Relaxed surfaces of WN (P63mc)

Miller indices refer to the conventional cell with roughly a = 5.7 Å, c = 5.7 Å. A slab's termination, or an adsorbate's site, needn't be the most stable one. Unless it was free, the lattice is the bulk crystal's, which may come from another functional.

A (10-10) slab (24 N and 24 W atoms), relaxed in r2SCAN with the first 16 atoms held:
48
Lattice="5.7096 0 0 0 5.7414 0 0 0 28.7514" pbc="T T F"
N 1.425 4.354 12.315
N 4.285 4.354 12.315
W 0 2.866 13.021
W 2.855 2.852 13.14
W 2.855 5.722 13.14
W 0 5.736 13.259
N 1.425 1.483 13.966
N 4.285 1.483 13.966
N 0 4.14 14.788
N 2.855 4.354 14.791
W 1.324 5.736 15.553
W 4.385 5.736 15.553
W 1.53 2.866 15.672
W 4.179 2.866 15.672
N 2.855 1.269 16.437
N 0 1.483 16.434
N 1.429 4.24 7.606
N 4.281 4.24 7.606
N 1.427 1.381 7.661
N 4.282 1.381 7.661
W 0 5.682 8.234
W 0 2.803 8.3
W 2.855 2.814 8.266
W 2.855 5.702 8.288
N 0 4.245 9.87
N 2.855 4.303 9.884
W 1.357 0.013 10.654
W 4.353 0.013 10.654
W 1.472 2.854 10.708
W 4.238 2.854 10.708
N 0 1.388 11.52
N 2.855 1.371 11.504
N 1.42 4.336 17.256
N 4.29 4.336 17.256
W 2.855 2.878 17.985
W 0 5.716 18.054
W 0 2.854 18.171
W 2.855 5.722 18.227
N 1.438 1.44 18.861
N 4.272 1.44 18.861
N 2.855 4.16 19.747
N 0 4.39 19.766
W 1.578 0.007 20.502
W 4.132 0.007 20.502
W 1.267 2.833 20.528
W 4.443 2.833 20.528
N 0 1.346 21.192
N 2.855 1.486 21.208

A (20-21) slab (40 N and 40 W atoms), relaxed in r2SCAN with the first 32 atoms held:
80
Lattice="5.7096 0 0 2.8548 12.5021 0 0 0 25.2244" pbc="T T F"
N 5.71 10.38 10.578
W 2.855 2.679 10.722
N 1.43 4.325 10.661
N 4.28 4.325 10.661
N 2.855 10.574 10.665
W 5.71 2.619 10.825
W 4.179 8.859 10.885
W 7.24 8.859 10.885
N 1.43 1.035 11.042
N 4.28 1.035 11.042
N 2.855 7.091 10.956
N 5.71 7.288 11.038
W 4.385 11.543 11.912
W 7.034 11.543 11.912
W 5.71 5.256 11.961
W 2.855 5.222 12.075
N 2.855 3.151 12.849
N 5.71 3.346 12.936
N 4.28 9.598 12.932
N 7.14 9.598 12.932
W 2.855 7.952 12.992
W 5.71 7.893 13.096
W 1.324 1.631 13.156
W 4.385 1.631 13.156
N 2.855 12.364 13.227
N 2.855 0.059 13.309
N 4.28 6.309 13.313
N 7.14 6.309 13.313
W 1.53 4.314 14.182
W 4.179 4.314 14.182
W 5.71 10.529 14.231
W 2.855 10.495 14.346
N 2.854 2.537 7.503
N 5.709 2.492 7.51
N 4.283 8.765 7.483
N 7.136 8.765 7.483
W 5.71 7.212 7.604
W 1.419 0.983 7.682
W 4.291 0.983 7.682
W 2.855 7.224 7.665
N 5.71 5.237 8.351
N 2.855 5.306 8.44
N 4.297 11.504 8.403
N 7.122 11.504 8.403
W 5.71 9.83 8.539
W 1.435 3.604 8.57
W 4.274 3.603 8.57
W 2.855 9.83 8.558
W 5.71 0.005 9.705
W 4.359 6.26 9.698
W 7.06 6.26 9.698
W 5.71 12.437 9.761
N 2.855 8.45 15.138
N 1.408 2.417 15.243
N 4.302 2.416 15.243
N 5.71 8.627 15.217
W 2.855 0.696 15.398
W 5.71 0.742 15.357
W 4.353 6.925 15.41
W 7.067 6.925 15.41
N 5.71 5.137 15.466
N 2.855 5.339 15.513
N 4.279 11.562 15.512
N 7.14 11.562 15.512
W 2.855 3.302 16.569
W 4.165 9.578 16.572
W 7.254 9.579 16.573
W 5.709 3.225 16.834
N 2.855 1.392 17.432
W 2.854 6.007 17.44
W 5.709 6.067 17.388
N 4.264 7.586 17.422
N 7.155 7.587 17.422
W 4.375 12.28 17.437
W 7.044 12.281 17.437
N 5.71 1.312 17.47
N 5.71 10.648 17.641
N 1.414 4.404 17.686
N 4.296 4.404 17.686
N 2.855 10.741 17.703
